Relaxed point defects in ZrSnS3 (Pnma)

Each is one defect in a periodic cell, named by the atoms that it adds and removes. Nearby atoms may have rearranged, and its site needn't be the most stable one. Unless it was free, the lattice is the bulk crystal's, which may come from another functional.

One S vacancy (S35Sn12Zr12, charge +2), loosely relaxed in r2SCAN+rVV10:
59
Lattice="9.3037 3.7285 0 0 11.1855 0 0 0 13.8289" pbc="T T T"
S 3.197 10.358 0.067
S 6.315 12.086 0.109
S 6.211 4.554 0.219
S 6.231 8.485 0.217
Zr 1.39 0.915 0.333
Zr 1.632 4.671 0.706
Zr 1.655 8.421 0.732
S 0.035 2.684 1.533
S 0.036 6.533 1.543
S 0.016 10.323 1.485
Sn 4.683 2.915 1.916
Sn 4.751 10.018 2.31
Sn 4.381 6.469 2.468
S 2.791 4.487 2.917
S 2.778 8.443 2.985
S 7.093 4.636 3.924
S 7.028 8.437 3.868
S 7.187 12.144 3.942
Sn 8.75 6.547 4.528
Sn 8.828 10.244 4.583
Sn 8.846 14.008 4.669
S 4.477 2.778 5.434
S 4.455 6.524 5.429
S 4.456 10.306 5.41
Zr 6.046 4.649 6.261
Zr 6.033 8.416 6.256
Zr 6.083 12.133 6.25
S 1.537 0.964 6.755
S 1.519 4.661 6.802
S 1.508 8.398 6.792
S 7.614 6.548 6.978
S 7.634 10.244 7.013
S 7.648 13.999 7.05
Zr 3.091 2.821 7.601
Zr 3.048 6.526 7.613
Zr 3.051 10.268 7.595
S 4.672 8.41 8.435
S 4.698 12.113 8.444
S 4.687 4.689 8.452
Sn 0.305 0.967 9.123
Sn 0.314 4.652 9.198
Sn 0.294 8.393 9.197
S 2.019 2.794 9.884
S 1.988 6.529 9.896
S 1.973 10.282 9.867
S 6.802 2.813 10.865
S 6.879 10.213 10.86
S 6.719 6.501 11.003
Sn 5.121 12.068 11.305
Sn 5.058 8.437 11.425
Sn 5.002 4.606 11.516
S 0 0.99 12.235
S 0.091 4.588 12.421
S 0.198 8.398 12.376
Zr 7.942 10.279 13.181
Zr 7.833 13.897 13.166
Zr 7.744 6.606 13.312
S 3.104 2.751 13.647
S 3.159 6.525 13.763

One S vacancy (S35Sn12Zr12, charge -2), relaxed in r2SCAN+rVV10:
59
Lattice="9.3037 3.7285 0 0 11.1855 0 0 0 13.8289" pbc="T T T"
S 6.294 4.6 0.1
S 6.231 8.378 0.12
S 6.336 12.168 0.153
Zr 1.55 8.427 0.64
Zr 1.375 0.783 0.712
Zr 1.345 4.837 0.728
S 9.208 6.513 1.484
S 9.133 10.378 1.513
S 9.184 13.923 1.602
Sn 3.77 2.828 1.76
Sn 4.219 6.417 2.36
Sn 4.266 10.355 2.404
S 2.629 8.397 2.942
S 2.418 4.688 3.024
S 2.481 12.112 3.014
S 7.225 4.664 3.928
S 7.234 8.377 3.941
S 7.171 12.102 3.935
Sn 8.911 13.956 4.44
Sn 8.929 6.503 4.58
Sn 8.906 10.271 4.55
S 4.565 2.791 5.398
S 4.579 6.51 5.399
S 4.567 10.243 5.419
Zr 6.169 4.618 6.252
Zr 6.183 8.382 6.26
Zr 6.158 12.139 6.267
S 1.622 0.927 6.801
S 1.622 4.663 6.811
S 1.618 8.385 6.819
S 7.731 6.511 7.029
S 7.73 10.253 7.024
S 7.745 13.971 7.008
Zr 3.213 2.785 7.562
Zr 3.19 6.519 7.569
Zr 3.179 10.243 7.58
S 4.786 4.663 8.425
S 4.782 8.385 8.416
S 4.773 12.106 8.434
Sn 0.43 0.933 9.235
Sn 0.435 4.665 9.25
Sn 0.431 8.371 9.3
S 2.121 2.799 9.879
S 2.142 6.509 9.895
S 2.118 10.255 9.898
S 6.819 2.802 10.843
S 6.704 6.53 10.883
S 6.623 10.284 10.889
Sn 5.081 4.64 11.546
Sn 4.978 8.369 11.576
Sn 5.071 12.218 11.629
S 0.173 0.985 12.316
S 0.131 4.644 12.342
S 0.153 8.319 12.273
Zr 7.802 10.234 13.13
Zr 7.933 13.96 13.111
Zr 7.812 6.499 13.205
S 3.062 6.449 13.683
S 3.146 10.345 13.759

One Zr vacancy (S36Sn12Zr11, charge -4), loosely relaxed in r2SCAN+rVV10:
59
Lattice="9.3037 3.7285 0 0 11.1855 0 0 0 13.8289" pbc="T T T"
S 6.327 4.699 0.188
S 6.288 8.349 0.171
S 6.245 12.124 0.188
Zr 1.567 4.558 0.641
Zr 1.553 8.498 0.631
S 9.209 6.579 1.474
S 9.224 10.254 1.452
S 9.163 13.917 1.478
Sn 4.116 2.704 2.25
Sn 4.235 6.543 2.228
Sn 4.112 10.362 2.266
S 2.552 4.681 2.966
S 2.534 8.39 2.957
S 2.503 12.126 2.984
S 7.149 4.672 3.875
S 7.132 8.389 3.903
S 7.101 12.103 3.888
Sn 8.906 13.981 4.14
Sn 8.936 6.523 4.173
Sn 8.843 10.263 4.331
S 4.587 2.81 5.428
S 4.583 6.511 5.428
S 4.589 10.231 5.425
Zr 6.229 4.648 6.304
Zr 6.201 8.371 6.297
Zr 6.178 12.126 6.279
S 1.644 0.932 6.8
S 1.623 4.668 6.845
S 1.622 8.383 6.835
S 7.757 6.524 6.977
S 7.756 10.258 6.97
S 7.745 13.963 6.978
Zr 3.168 2.77 7.526
Zr 3.17 10.287 7.518
Zr 3.21 6.531 7.56
S 4.788 4.654 8.416
S 4.783 8.396 8.422
S 4.78 12.119 8.416
Sn 0.462 8.391 9.344
Sn 0.447 4.645 9.363
Sn 0.351 0.912 9.645
S 2.148 2.793 9.921
S 2.16 6.522 9.914
S 2.168 10.238 9.912
S 6.743 6.549 10.918
S 6.563 2.77 10.975
S 6.566 10.274 10.967
Sn 4.99 4.7 11.725
Sn 4.95 8.372 11.73
Sn 4.835 12.12 11.802
S 0.142 0.892 12.299
S 0.111 4.711 12.297
S 0.068 8.379 12.297
Zr 7.93 6.484 13.144
Zr 7.742 10.246 13.198
Zr 7.85 14.01 13.176
S 3.187 2.969 13.611
S 3.164 10.11 13.622
S 3.049 6.54 13.69

One Sn vacancy (S36Sn11Zr12, charge -2), loosely relaxed in r2SCAN+rVV10:
59
Lattice="9.3037 3.7285 0 0 11.1855 0 0 0 13.8289" pbc="T T T"
S 6.207 8.38 0.117
S 6.208 4.679 0.151
S 6.194 12.12 0.155
Zr 1.557 0.978 0.727
Zr 1.566 4.603 0.736
Zr 1.443 8.382 0.685
S 9.146 6.525 1.485
S 9.146 10.247 1.47
S 9.151 13.982 1.476
Sn 4.11 6.409 2.403
Sn 4.117 10.382 2.399
S 2.415 4.646 3.011
S 2.468 8.394 2.971
S 2.428 12.144 2.992
S 7.229 4.663 3.898
S 7.226 8.384 3.907
S 7.209 12.111 3.876
Sn 8.961 6.521 4.435
Sn 8.957 10.252 4.408
Sn 8.946 13.982 4.41
S 4.609 2.793 5.387
S 4.62 6.52 5.417
S 4.615 10.236 5.413
Zr 6.223 4.621 6.24
Zr 6.223 12.131 6.221
Zr 6.257 8.381 6.259
S 1.653 0.929 6.823
S 1.652 4.661 6.835
S 1.653 8.385 6.826
S 7.786 6.504 6.992
S 7.783 10.263 6.986
S 7.798 13.97 6.99
Zr 3.247 2.799 7.519
Zr 3.224 6.518 7.551
Zr 3.226 10.266 7.551
S 4.826 4.662 8.396
S 4.823 8.389 8.397
S 4.827 12.11 8.39
Sn 0.491 0.927 9.326
Sn 0.488 4.646 9.349
Sn 0.484 8.381 9.292
S 2.203 2.788 9.889
S 2.188 6.527 9.908
S 2.188 10.243 9.905
S 6.598 2.797 10.902
S 6.662 6.514 10.866
S 6.654 10.28 10.869
Sn 5.008 8.396 11.55
Sn 4.945 4.676 11.646
Sn 4.931 12.114 11.651
S 0.04 0.912 12.315
S 0.05 4.677 12.313
S 0.045 8.401 12.32
Zr 7.79 6.523 13.125
Zr 7.738 10.246 13.153
Zr 7.725 13.992 13.162
S 2.937 2.793 13.559
S 3.022 6.527 13.73
S 3.021 10.249 13.729

One interstitial S atom (S37Sn12Zr12, charge -2), relaxed in r2SCAN+rVV10:
61
Lattice="9.3037 3.7285 0 0 11.1855 0 0 0 13.8289" pbc="T T T"
S 6.292 4.742 0.106
S 6.321 8.328 0.086
Zr 1.751 4.654 0.402
Zr 1.755 0.955 0.46
Zr 1.169 8.392 0.921
S 0.124 2.81 1.331
S 7.966 12.093 1.366
S 0.137 6.095 1.566
S 0.088 10.688 1.561
Sn 4.537 2.772 2.183
Sn 4.257 6.598 2.186
Sn 4.254 10.181 2.171
S 2.803 4.576 2.785
S 2.779 12.175 2.822
S 2.511 8.398 3.051
S 7.142 4.668 3.947
S 7.168 8.417 3.949
S 7.191 12.121 4.153
Sn 8.85 6.538 4.509
Sn 8.893 10.228 4.715
Sn 8.873 14.033 4.664
S 4.538 2.783 5.413
S 4.5 6.531 5.42
S 4.538 10.273 5.434
Zr 6.088 4.669 6.272
Zr 6.092 8.385 6.264
Zr 6.129 12.125 6.391
S 1.523 0.932 6.794
S 1.53 4.679 6.762
S 1.51 8.383 6.813
S 7.69 6.528 6.983
S 7.664 10.213 7.125
S 7.662 14.036 7.11
Zr 3.063 2.806 7.515
Zr 3.055 10.245 7.515
Zr 3.075 6.54 7.553
S 4.67 4.661 8.409
S 4.68 8.398 8.406
S 4.627 12.138 8.41
Sn 0.328 4.68 9.311
Sn 0.358 0.91 9.428
Sn 0.354 8.407 9.505
S 2.06 2.819 9.864
S 2.074 6.52 9.893
S 2.13 10.251 9.897
S 6.904 6.517 10.786
S 6.743 2.773 10.917
S 6.834 10.257 10.86
Sn 4.959 12.06 11.167
Sn 5.154 4.69 11.476
Sn 5.192 8.381 11.454
S 0.119 4.746 12.247
S 0.109 0.826 12.286
S 0.11 8.408 12.329
Zr 7.948 6.528 13.123
Zr 7.793 10.334 13.381
Zr 7.737 13.85 13.402
S 3.324 2.807 13.536
S 5.86 12.037 13.54
S 3.048 6.707 13.679
S 3.015 10.076 13.677

One interstitial Zr atom (S36Sn12Zr13, charge +4), loosely relaxed in r2SCAN+rVV10:
61
Lattice="9.3037 3.7285 0 0 11.1855 0 0 0 13.8289" pbc="T T T"
S 3.138 2.845 0.019
S 6.373 4.502 0.223
S 6.231 8.398 0.162
S 6.377 12.277 0.212
Zr 1.612 1.004 0.593
Zr 1.681 8.308 0.596
Zr 1.465 4.653 0.677
S 9.282 13.958 1.439
S 9.227 6.481 1.508
S 9.255 10.302 1.506
Zr 6.935 2.8 2.142
Sn 4.289 10.263 2.397
Sn 4.253 6.485 2.493
Sn 3.914 2.803 2.699
S 2.58 8.399 2.968
S 2.427 12.031 3.036
S 2.38 4.712 3.104
S 7.255 8.389 3.895
S 7.238 12.231 3.946
S 7.268 4.547 3.958
Sn 8.998 6.577 4.508
Sn 8.985 10.227 4.457
Sn 9.232 13.972 5.035
S 4.581 6.508 5.409
S 4.575 10.269 5.424
S 4.54 2.789 5.456
Zr 6.206 8.396 6.226
Zr 6.11 4.677 6.344
Zr 6.109 12.086 6.349
S 1.577 0.901 6.779
S 1.552 4.678 6.75
S 1.591 8.406 6.777
S 7.752 6.497 6.946
S 7.762 10.284 6.931
S 7.677 13.981 7.123
Zr 3.046 2.817 7.588
Zr 3.133 6.547 7.581
Zr 3.167 10.221 7.629
S 4.714 4.657 8.436
S 4.777 8.373 8.395
S 4.729 12.149 8.451
Sn 0.376 0.926 9.215
Sn 0.347 4.676 9.169
Sn 0.409 8.379 9.243
S 2.049 2.822 9.877
S 2.094 6.498 9.863
S 2.103 10.26 9.901
S 6.732 2.8 10.716
S 6.697 6.482 10.932
S 6.711 10.281 10.917
Sn 4.977 12.132 11.348
Sn 4.969 4.623 11.408
Sn 5.014 8.389 11.526
S 0.169 1.01 12.307
S 0.186 8.319 12.309
S 0.067 4.662 12.366
Zr 7.981 13.974 12.817
Zr 7.783 6.559 13.21
Zr 7.798 10.229 13.204
S 3.124 10.275 13.729
S 3.143 6.434 13.755

One interstitial Sn atom (S36Sn13Zr12, charge +4), loosely relaxed in r2SCAN+rVV10:
61
Lattice="9.3037 3.7285 0 0 11.1855 0 0 0 13.8289" pbc="T T T"
S 6.313 4.533 0.111
S 6.223 8.404 0.138
S 6.322 12.225 0.111
S 3.184 2.796 0.212
Zr 1.49 0.971 0.627
Zr 1.439 4.659 0.623
Zr 1.574 8.306 0.662
S 9.187 6.507 1.506
S 9.223 10.241 1.523
S 9.135 13.975 1.465
Sn 6.66 2.808 2.212
Sn 4.282 6.5 2.421
Sn 4.287 10.249 2.364
Sn 3.791 2.774 2.827
S 2.603 8.383 2.984
S 2.401 4.746 3.105
S 2.405 11.979 3.107
S 7.35 8.405 3.942
S 7.337 4.597 3.974
S 7.31 12.186 3.97
Sn 9.071 6.599 4.624
Sn 9.084 10.222 4.61
Sn 9.166 13.977 4.956
S 4.562 2.801 5.368
S 4.607 6.526 5.389
S 4.602 10.259 5.402
Zr 6.214 8.396 6.21
Zr 6.163 4.696 6.294
Zr 6.165 12.075 6.297
S 1.563 4.683 6.716
S 1.594 0.912 6.765
S 1.616 8.414 6.774
S 7.764 6.508 6.996
S 7.768 10.282 6.99
S 7.685 13.986 7.111
Zr 3.056 2.81 7.601
Zr 3.166 6.556 7.567
Zr 3.189 10.238 7.606
S 4.734 4.641 8.387
S 4.789 8.382 8.391
S 4.75 12.179 8.397
Sn 0.353 4.699 9.146
Sn 0.382 0.914 9.193
Sn 0.436 8.388 9.241
S 2.116 6.497 9.845
S 2.049 2.827 9.852
S 2.13 10.271 9.883
S 6.786 2.792 10.684
S 6.702 6.49 10.899
S 6.731 10.258 10.873
Sn 5.026 12.14 11.344
Sn 5.006 4.599 11.37
Sn 5.01 8.385 11.499
S 0.175 1.008 12.303
S 0.086 4.65 12.339
S 0.178 8.322 12.304
Zr 7.951 13.968 12.846
Zr 7.76 6.551 13.198
Zr 7.792 10.247 13.166
S 3.091 6.471 13.759
S 3.021 10.264 13.771

One interstitial Sn atom (S36Sn13Zr12, charge +2), loosely relaxed in r2SCAN+rVV10:
61
Lattice="9.3037 3.7285 0 0 11.1855 0 0 0 13.8289" pbc="T T T"
S 6.227 4.577 0.041
S 2.976 2.868 0.055
S 6.138 8.411 0.119
Zr 1.415 0.988 0.597
Zr 1.29 4.683 0.646
Zr 1.492 8.354 0.581
S 9.144 13.963 1.359
S 9.059 6.507 1.467
S 9.088 10.353 1.463
Sn 6.674 2.74 2.298
Sn 4.168 10.326 2.333
Sn 4.1 6.46 2.444
Sn 3.67 2.89 2.697
S 2.516 8.429 2.948
S 2.257 12.018 3.036
S 2.109 4.819 3.119
S 7.413 8.388 3.979
S 7.487 4.605 4.085
S 7.502 12.121 4.096
Sn 9.133 6.575 4.703
Sn 9.182 10.175 4.676
Sn 9.274 13.956 4.991
S 4.707 2.759 5.427
S 4.683 6.483 5.405
S 4.687 10.258 5.415
Zr 6.28 8.379 6.225
Zr 6.273 4.656 6.333
Zr 6.288 12.061 6.349
S 1.692 0.912 6.778
S 1.668 4.649 6.781
S 1.697 8.374 6.786
S 7.824 6.517 7.074
S 7.837 10.214 7.076
S 7.804 13.963 7.186
Zr 3.217 2.793 7.564
Zr 3.256 6.524 7.571
Zr 3.267 10.221 7.581
S 4.818 4.642 8.418
S 4.847 8.367 8.398
S 4.82 12.116 8.428
Sn 0.491 0.922 9.242
Sn 0.483 4.644 9.245
Sn 0.499 8.357 9.274
S 2.198 2.79 9.872
S 2.21 6.491 9.875
S 2.195 10.242 9.882
S 6.726 2.819 10.667
S 6.636 6.527 10.839
S 6.67 10.247 10.816
Sn 4.994 12.139 11.33
Sn 4.967 4.631 11.415
Sn 4.952 8.405 11.48
S 0.078 1.022 12.241
S 0.101 8.342 12.238
S 9.298 8.402 12.297
Zr 7.851 13.995 12.854
Zr 7.673 6.556 13.139
Zr 7.698 10.258 13.136
S 3.002 10.303 13.722
S 2.997 6.46 13.764
S 6.215 12.211 13.823

S in place of one Sn atom (S37Sn11Zr12, charge +2), loosely relaxed in r2SCAN+rVV10:
60
Lattice="9.3037 3.7285 0 0 11.1855 0 0 0 13.8289" pbc="T T T"
S 6.269 4.624 0.098
S 6.246 8.404 0.134
S 6.277 12.129 0.09
S 3.253 2.792 0.233
Zr 1.393 0.855 0.591
Zr 1.392 4.717 0.571
Zr 1.652 8.38 0.677
S 9.235 6.524 1.486
S 9.283 10.244 1.539
S 9.287 13.969 1.542
S 3.667 2.795 2.349
Sn 4.491 6.484 2.332
Sn 4.497 10.265 2.353
S 2.62 1.141 3.01
S 2.613 4.447 3.01
S 2.772 8.376 2.953
S 7.203 4.642 3.935
S 7.138 8.395 3.92
S 7.216 12.125 3.934
Sn 8.837 6.53 4.647
Sn 8.859 10.245 4.647
Sn 8.889 13.981 4.684
S 4.511 2.792 5.408
S 4.497 6.505 5.4
S 4.495 10.271 5.397
Zr 6.113 4.652 6.218
Zr 6.087 8.386 6.23
Zr 6.112 12.122 6.214
S 1.558 0.945 6.76
S 1.56 4.66 6.772
S 1.542 8.386 6.777
S 7.651 6.535 7.039
S 7.655 10.242 7.03
S 7.67 13.977 7.048
Zr 3.112 2.808 7.586
Zr 3.096 6.528 7.596
Zr 3.083 10.252 7.589
S 4.725 4.666 8.42
S 4.704 8.399 8.411
S 4.723 12.113 8.417
Sn 0.353 0.942 9.156
Sn 0.362 4.664 9.17
Sn 0.359 8.382 9.202
S 2.05 2.797 9.87
S 2.054 6.519 9.885
S 2.033 10.264 9.875
S 6.912 2.795 10.821
S 6.843 10.228 10.843
S 6.792 6.527 10.851
Sn 5.154 12.126 11.292
Sn 5.13 4.615 11.356
Sn 5.071 8.392 11.42
S 0.145 0.959 12.322
S 0.124 4.644 12.315
S 0.166 8.381 12.381
Zr 7.754 6.509 13.205
Zr 7.83 10.303 13.178
Zr 7.844 13.953 13.179
S 3.125 6.463 13.765
S 3.126 10.308 13.786

Zr in place of one Sn atom (S36Sn11Zr13, charge +2), loosely relaxed in r2SCAN+rVV10:
60
Lattice="9.3037 3.7285 0 0 11.1855 0 0 0 13.8289" pbc="T T T"
S 3.394 2.81 0.04
S 6.368 8.375 0.164
S 6.329 4.589 0.297
S 6.333 12.175 0.259
Zr 1.724 0.912 0.668
Zr 1.707 4.661 0.658
Zr 1.663 8.388 0.701
S 0.138 2.786 1.544
S 0.115 10.308 1.549
S 0.099 6.466 1.558
Zr 4.729 2.842 2.341
Sn 4.49 6.664 2.339
Sn 4.507 10.137 2.332
S 3.026 4.557 2.891
S 3.078 12.244 2.873
S 2.65 8.399 2.991
S 6.8 4.537 3.765
S 6.85 12.205 3.77
S 7.131 8.387 3.907
Sn 8.685 6.429 4.459
Sn 8.727 10.331 4.467
Sn 8.627 13.99 4.494
S 4.372 2.788 5.337
S 4.409 6.557 5.407
S 4.412 10.218 5.418
Zr 5.933 4.65 6.258
Zr 6.022 8.382 6.274
Zr 5.949 12.106 6.252
S 1.426 0.897 6.742
S 1.4 4.672 6.702
S 1.442 8.401 6.76
S 7.576 6.465 6.94
S 7.58 10.3 6.945
S 7.535 13.982 6.964
Zr 2.928 2.792 7.535
Zr 2.972 6.533 7.567
Zr 2.993 10.25 7.598
S 4.572 4.638 8.376
S 4.626 8.378 8.417
S 4.594 12.157 8.384
Sn 0.216 4.667 9.131
Sn 0.238 0.906 9.156
Sn 0.249 8.394 9.161
S 1.91 2.807 9.813
S 1.918 6.507 9.842
S 1.95 10.25 9.874
S 6.859 2.809 10.934
S 6.841 6.467 10.974
S 6.843 10.267 10.953
Sn 5.149 8.366 11.543
Sn 5.133 4.623 11.646
Sn 5.153 12.132 11.569
S 0.245 0.947 12.401
S 0.212 4.649 12.401
S 0.18 8.374 12.405
Zr 7.972 13.985 13.213
Zr 7.948 6.538 13.26
Zr 7.92 10.263 13.267
S 3.218 6.544 13.715
S 3.238 10.224 13.715

Sn in place of one S atom (S35Sn13Zr12, charge -2), relaxed in r2SCAN+rVV10:
60
Lattice="9.3037 3.7285 0 0 11.1855 0 0 0 13.8289" pbc="T T T"
S 6.275 4.662 0.116
S 6.263 8.392 0.096
S 6.248 12.113 0.093
Zr 1.541 0.93 0.633
Zr 1.49 4.668 0.649
Zr 1.493 8.372 0.633
S 9.19 6.586 1.5
S 9.18 10.253 1.456
S 9.205 13.92 1.492
Sn 4.109 2.777 2.276
Sn 4.252 6.525 2.287
Sn 4.066 10.315 2.254
S 2.532 8.324 2.944
S 2.525 4.737 2.954
Sn 2.13 0.97 3.427
S 7.267 4.655 3.94
S 7.171 12.101 3.941
S 7.182 8.398 3.953
Sn 8.966 13.971 4.495
Sn 8.943 6.524 4.558
Sn 8.872 10.258 4.561
S 4.581 2.794 5.447
S 4.564 6.506 5.405
S 4.569 10.26 5.438
Zr 6.153 8.393 6.248
Zr 6.174 4.644 6.257
Zr 6.181 12.112 6.264
S 1.624 0.931 6.788
S 1.605 4.641 6.804
S 1.611 8.404 6.806
S 7.732 6.527 7.021
S 7.743 10.243 7.036
S 7.757 13.978 7.006
Zr 3.189 2.805 7.589
Zr 3.158 6.528 7.557
Zr 3.206 10.249 7.587
S 4.773 4.683 8.416
S 4.759 8.352 8.424
S 4.772 12.124 8.437
Sn 0.44 0.925 9.245
Sn 0.406 4.643 9.272
Sn 0.417 8.402 9.274
S 2.126 2.795 9.903
S 2.099 6.518 9.876
S 2.125 10.254 9.903
S 6.745 2.787 10.849
S 6.763 6.542 10.843
S 6.736 10.254 10.825
Sn 5.097 4.672 11.505
Sn 5.066 8.381 11.535
Sn 5.053 12.125 11.526
S 0.102 0.922 12.308
S 0.121 4.664 12.292
S 0.107 8.385 12.29
Zr 7.772 10.249 13.134
Zr 7.873 6.483 13.162
Zr 7.848 14.015 13.174
S 3.057 2.82 13.637
S 3.047 10.229 13.621
S 3.068 6.518 13.677

Sn in place of one Zr atom (S36Sn13Zr11, charge -2), loosely relaxed in r2SCAN+rVV10:
60
Lattice="9.3037 3.7285 0 0 11.1855 0 0 0 13.8289" pbc="T T T"
S 6.253 4.701 0.12
S 6.252 8.361 0.103
S 6.205 12.107 0.146
Sn 1.624 0.929 0.644
Zr 1.517 4.634 0.67
Zr 1.509 8.403 0.683
S 9.183 6.576 1.439
S 9.17 10.247 1.482
S 9.155 13.935 1.456
Sn 4.313 2.86 2.302
Sn 4.194 6.535 2.273
Sn 4.304 10.183 2.356
S 2.534 4.667 2.993
S 2.506 8.372 3.011
S 2.784 12.12 3.062
S 7.165 4.683 3.914
S 7.195 8.367 3.935
S 7.136 12.113 3.907
Sn 8.875 10.266 4.45
Sn 8.872 13.986 4.385
Sn 8.912 6.513 4.495
S 4.578 2.801 5.422
S 4.581 6.523 5.425
S 4.587 10.234 5.427
Zr 6.184 4.646 6.279
Zr 6.19 8.382 6.288
Zr 6.169 12.115 6.281
S 1.608 0.935 6.785
S 1.592 4.668 6.816
S 1.591 8.39 6.827
S 7.759 6.515 7.003
S 7.746 10.26 7.003
S 7.753 13.974 6.975
Zr 3.148 2.799 7.539
Zr 3.163 6.531 7.544
Zr 3.146 10.268 7.54
S 4.754 4.66 8.402
S 4.755 8.398 8.407
S 4.75 12.124 8.405
Sn 0.387 0.92 9.39
Sn 0.428 4.666 9.365
Sn 0.433 8.384 9.358
S 2.126 2.788 9.899
S 2.155 6.531 9.904
S 2.142 10.255 9.898
S 6.713 6.541 10.825
S 6.568 2.762 10.895
S 6.636 10.277 10.89
Sn 4.996 8.369 11.544
Sn 4.977 4.697 11.597
Sn 4.903 12.094 11.645
S 0.013 0.896 12.207
S 0.098 4.702 12.284
S 0.063 8.386 12.306
Zr 7.832 6.517 13.108
Zr 7.774 13.999 13.139
Zr 7.761 10.247 13.164
S 3.209 3.023 13.681
S 3.027 6.532 13.686
S 3.226 10.012 13.736
